Relaxed structures from a DFT study of LiTaO3 (R3c); LiNbO3-type structure, in shear on (01-12) along [01-1-1]

They can include metastable forms, forms that only their symmetry keeps from distorting, and reference structures, such as a clean host or a free molecule. Many lattices were held, and may come from another functional.

The crystal (LiTaO3), relaxed in r2SCAN with its shear strain held at 1.4% and its other strains free:
{"group": "Cc", "cell": {"a": 8.958, "b": 5.138, "c": 5.474, "beta": 123.37}, "sites": [["Li", "4a", 0.4714, 0.2494, 0.1635], ["O", "4a", 0.0126, 0.1252, 0.3037], ["O", "4a", 0.2083, 0.4303, 0.8027], ["O", "4a", 0.3327, 0.054, 0.3049], ["Ta", "4a", 0.254, 0.2498, 0.5122]]}

The crystal (LiTaO3), relaxed in r2SCAN with its shear strain held at 3.5% and its other strains free:
{"group": "Cc", "cell": {"a": 9.05, "b": 5.143, "c": 5.476, "beta": 124.19}, "sites": [["Li", "4a", 0.4727, 0.2484, 0.1665], ["O", "4a", 0.0123, 0.1253, 0.3027], ["O", "4a", 0.2082, 0.4315, 0.8], ["O", "4a", 0.332, 0.0529, 0.3061], ["Ta", "4a", 0.2538, 0.2496, 0.5118]]}

The crystal (LiTaO3), relaxed in r2SCAN with its shear strain held at 7% and its other strains free:
{"group": "Cc", "cell": {"a": 9.21, "b": 5.152, "c": 5.479, "beta": 125.51}, "sites": [["Li", "4a", 0.4751, 0.2468, 0.1723], ["O", "4a", 0.0118, 0.1257, 0.3007], ["O", "4a", 0.2081, 0.4339, 0.7951], ["O", "4a", 0.3308, 0.0506, 0.3082], ["Ta", "4a", 0.2533, 0.2491, 0.5108]]}

The crystal (LiTaO3), relaxed in r2SCAN with its shear strain held at 10.5% and its other strains free:
{"group": "Cc", "cell": {"a": 9.219, "b": 5.165, "c": 5.479, "beta": 125.45}, "sites": [["Li", "4a", 0.4777, 0.2546, 0.2755], ["O", "4a", 0.0115, 0.3738, 0.2254], ["O", "4a", 0.2078, 0.0628, 0.1265], ["O", "4a", 0.3296, 0.4527, 0.8486], ["Ta", "4a", 0.2523, 0.2518, 0.495]]}

The crystal (LiTaO3), relaxed in r2SCAN with its shear strain held at 14% and its other strains free:
{"group": "Cc", "cell": {"a": 9.085, "b": 5.174, "c": 5.482, "beta": 124.07}, "sites": [["Li", "4a", 0.4799, 0.2583, 0.2732], ["O", "4a", 0.0115, 0.3752, 0.2297], ["O", "4a", 0.2069, 0.0574, 0.1335], ["O", "4a", 0.3299, 0.4588, 0.8425], ["Ta", "4a", 0.2507, 0.2533, 0.4923]]}

The crystal (LiTaO3), relaxed in r2SCAN with its shear strain held at 12.25% and its other strains free:
{"group": "Cc", "cell": {"a": 9.152, "b": 5.17, "c": 5.481, "beta": 124.76}, "sites": [["Li", "4a", 0.4778, 0.2558, 0.2746], ["O", "4a", 0.0117, 0.3741, 0.2268], ["O", "4a", 0.208, 0.0605, 0.1299], ["O", "4a", 0.3299, 0.4555, 0.8457], ["Ta", "4a", 0.2517, 0.2525, 0.494]]}

The crystal (LiTaO3), relaxed in r2SCAN with its shear strain held at 15.75% and its other strains free:
{"group": "Cc", "cell": {"a": 9.027, "b": 5.181, "c": 5.494, "beta": 123.42}, "sites": [["Li", "4a", 0.0159, 0.2648, 0.7315], ["O", "4a", 0.1693, 0.4676, 0.1646], ["O", "4a", 0.2965, 0.0483, 0.8591], ["O", "4a", 0.4884, 0.3788, 0.7639], ["Ta", "4a", 0.251, 0.2548, 0.51]]}

The crystal (LiTaO3), relaxed in r2SCAN with its shear strain held at 14.87% and its other strains free:
{"group": "Cc", "cell": {"a": 9.055, "b": 5.178, "c": 5.486, "beta": 123.73}, "sites": [["Li", "4a", 0.0187, 0.2606, 0.7282], ["O", "4a", 0.1698, 0.462, 0.1603], ["O", "4a", 0.294, 0.0544, 0.8639], ["O", "4a", 0.4884, 0.3762, 0.7681], ["Ta", "4a", 0.2501, 0.2539, 0.5085]]}

The crystal (LiTaO3), relaxed in PBEsol with its shear strain held at 1.4% and its other strains free:
{"group": "Cc", "cell": {"a": 8.968, "b": 5.145, "c": 5.47, "beta": 123.44}, "sites": [["Li", "4a", 0.4719, 0.2494, 0.1653], ["O", "4a", 0.0123, 0.1263, 0.3027], ["O", "4a", 0.2086, 0.4309, 0.8017], ["O", "4a", 0.3319, 0.0532, 0.3042], ["Ta", "4a", 0.2543, 0.2498, 0.513]]}

The crystal (LiTaO3), relaxed in PBEsol with its shear strain held at 3.5% and its other strains free:
{"group": "Cc", "cell": {"a": 9.061, "b": 5.149, "c": 5.472, "beta": 124.26}, "sites": [["Li", "4a", 0.4731, 0.2485, 0.1685], ["O", "4a", 0.012, 0.1264, 0.3017], ["O", "4a", 0.2085, 0.4321, 0.799], ["O", "4a", 0.3313, 0.0522, 0.3054], ["Ta", "4a", 0.254, 0.2495, 0.5125]]}

The crystal (LiTaO3), relaxed in PBEsol with its shear strain held at 7% and its other strains free:
{"group": "Cc", "cell": {"a": 9.219, "b": 5.157, "c": 5.473, "beta": 125.58}, "sites": [["Li", "4a", 0.4754, 0.2468, 0.1745], ["O", "4a", 0.0115, 0.1266, 0.2996], ["O", "4a", 0.2083, 0.4345, 0.7939], ["O", "4a", 0.3304, 0.0501, 0.3074], ["Ta", "4a", 0.2534, 0.249, 0.5115]]}

The crystal (LiTaO3), relaxed in PBEsol with its shear strain held at 10.5% and its other strains free:
{"group": "Cc", "cell": {"a": 9.203, "b": 5.166, "c": 5.475, "beta": 125.34}, "sites": [["Li", "4a", 0.4777, 0.2554, 0.2743], ["O", "4a", 0.0113, 0.374, 0.2259], ["O", "4a", 0.2077, 0.0618, 0.1283], ["O", "4a", 0.33, 0.4539, 0.8483], ["Ta", "4a", 0.2523, 0.2521, 0.4942]]}

The crystal (LiTaO3), relaxed in PBEsol with its shear strain held at 14% and its other strains free:
{"group": "Cc", "cell": {"a": 9.068, "b": 5.177, "c": 5.481, "beta": 123.97}, "sites": [["Li", "4a", 0.4809, 0.2594, 0.2713], ["O", "4a", 0.0112, 0.3757, 0.2309], ["O", "4a", 0.2062, 0.0553, 0.1356], ["O", "4a", 0.3303, 0.4609, 0.8414], ["Ta", "4a", 0.2505, 0.2537, 0.4918]]}

The crystal (LiTaO3), relaxed in PBEsol with its shear strain held at 12.25% and its other strains free:
{"group": "Cc", "cell": {"a": 9.134, "b": 5.172, "c": 5.477, "beta": 124.66}, "sites": [["Li", "4a", 0.479, 0.257, 0.2731], ["O", "4a", 0.0112, 0.3745, 0.2277], ["O", "4a", 0.2072, 0.0593, 0.1315], ["O", "4a", 0.33, 0.4566, 0.8454], ["Ta", "4a", 0.2516, 0.2527, 0.4934]]}

The crystal (LiTaO3), relaxed in PBEsol with its shear strain held at 14.87% and its other strains free:
{"group": "Cc", "cell": {"a": 9.036, "b": 5.181, "c": 5.49, "beta": 123.69}, "sites": [["Li", "4a", 0.4835, 0.2637, 0.2694], ["O", "4a", 0.011, 0.3779, 0.2337], ["O", "4a", 0.2038, 0.05, 0.1396], ["O", "4a", 0.3308, 0.4659, 0.8375], ["Ta", "4a", 0.2499, 0.2543, 0.4909]]}

The crystal (LiTaO3), relaxed in RPBE with its shear strain held at 1.4% and its other strains free:
{"group": "Cc", "cell": {"a": 9.15, "b": 5.25, "c": 5.579, "beta": 123.48}, "sites": [["Li", "4a", 0.4714, 0.2498, 0.1637], ["O", "4a", 0.0139, 0.1326, 0.3044], ["O", "4a", 0.2117, 0.4357, 0.8036], ["O", "4a", 0.3287, 0.0516, 0.3059], ["Ta", "4a", 0.2532, 0.2499, 0.5094]]}

The crystal (LiTaO3), relaxed in RPBE with its shear strain held at 3.5% and its other strains free:
{"group": "Cc", "cell": {"a": 9.243, "b": 5.253, "c": 5.584, "beta": 124.32}, "sites": [["Li", "4a", 0.473, 0.2494, 0.1664], ["O", "4a", 0.0135, 0.1327, 0.3032], ["O", "4a", 0.2114, 0.437, 0.8008], ["O", "4a", 0.3278, 0.0501, 0.3074], ["Ta", "4a", 0.2533, 0.2498, 0.5092]]}

The crystal (LiTaO3), relaxed in RPBE with its shear strain held at 7% and its other strains free:
{"group": "Cc", "cell": {"a": 9.408, "b": 5.262, "c": 5.59, "beta": 125.66}, "sites": [["Li", "4a", 0.4757, 0.2489, 0.1703], ["O", "4a", 0.013, 0.1331, 0.3016], ["O", "4a", 0.2112, 0.4399, 0.7959], ["O", "4a", 0.3263, 0.0466, 0.3104], ["Ta", "4a", 0.2528, 0.2491, 0.5088]]}

The crystal (LiTaO3), relaxed in RPBE with its shear strain held at 5.25% and its other strains free:
{"group": "Cc", "cell": {"a": 9.325, "b": 5.257, "c": 5.587, "beta": 125.0}, "sites": [["Li", "4a", 0.4743, 0.2491, 0.1683], ["O", "4a", 0.0133, 0.1329, 0.3024], ["O", "4a", 0.2113, 0.4383, 0.7984], ["O", "4a", 0.3271, 0.0485, 0.3088], ["Ta", "4a", 0.2531, 0.2495, 0.509]]}

The crystal (LiTaO3), relaxed in RPBE with its shear strain held at 6.12% and its other strains free:
{"group": "Cc", "cell": {"a": 9.366, "b": 5.259, "c": 5.588, "beta": 125.33}, "sites": [["Li", "4a", 0.4749, 0.249, 0.1691], ["O", "4a", 0.0132, 0.133, 0.302], ["O", "4a", 0.2113, 0.4391, 0.7973], ["O", "4a", 0.3267, 0.0475, 0.3097], ["Ta", "4a", 0.2529, 0.2493, 0.5089]]}

The crystal (LiTaO3), relaxed in RPBE with its shear strain held at 8.75% and its other strains free:
{"group": "Cc", "cell": {"a": 9.465, "b": 5.266, "c": 5.596, "beta": 126.04}, "sites": [["Li", "4a", 0.4774, 0.2513, 0.2831], ["O", "4a", 0.0128, 0.3671, 0.2253], ["O", "4a", 0.2108, 0.0579, 0.129], ["O", "4a", 0.3257, 0.4566, 0.8378], ["Ta", "4a", 0.2522, 0.2514, 0.4959]]}

The crystal (LiTaO3), relaxed in RPBE with its shear strain held at 9.63% and its other strains free:
{"group": "Cc", "cell": {"a": 9.432, "b": 5.271, "c": 5.611, "beta": 125.8}, "sites": [["Li", "4a", 0.4795, 0.2503, 0.2892], ["O", "4a", 0.0122, 0.3669, 0.2231], ["O", "4a", 0.21, 0.0559, 0.1295], ["O", "4a", 0.3247, 0.4593, 0.8328], ["Ta", "4a", 0.2525, 0.2512, 0.4963]]}
